Relaxed structures: Ag3Sn with Pt on 4 of 18 Ag sites and Ga on 1 of 6 Sn sites

The cell and atoms relaxed within their starting symmetry. The learned potential PET-MAD chose the sites of any additives.

The crystal (Ag14GaPt4Sn5), relaxed in r2SCAN:
24
Lattice="6.9755 0.2299 -0.2164 3.4255 7.3186 0.4807 0.3553 2.3951 8.7711" pbc="T T T"
Ag 2.471 3.328 0.895
Ga 6.579 3.383 1.247
Pt 0.709 0.788 1.325
Pt 4.706 1.538 1.504
Sn 9.22 6.32 1.871
Ag 6.246 6.078 2.45
Ag 4.251 4.006 3.081
Sn 2.568 1.581 3.247
Pt 8.246 4.222 3.302
Ag 6.43 2.037 3.686
Ag 4.219 6.653 4.317
Ag 8.228 7.024 4.45
Sn 6.226 4.602 5.115
Ag 4.333 2.213 5.611
Ag 2.952 4.648 5.725
Ag 1.359 2.361 6.027
Ag 6.157 7.252 6.374
Sn 2.856 7.279 7.026
Ag 7.837 5.115 7.469
Ag 6.237 2.782 7.679
Ag 4.903 5.259 7.792
Sn 3.175 2.964 8.383
Pt 7.778 7.8 8.648
Ag 4.893 7.845 9.012
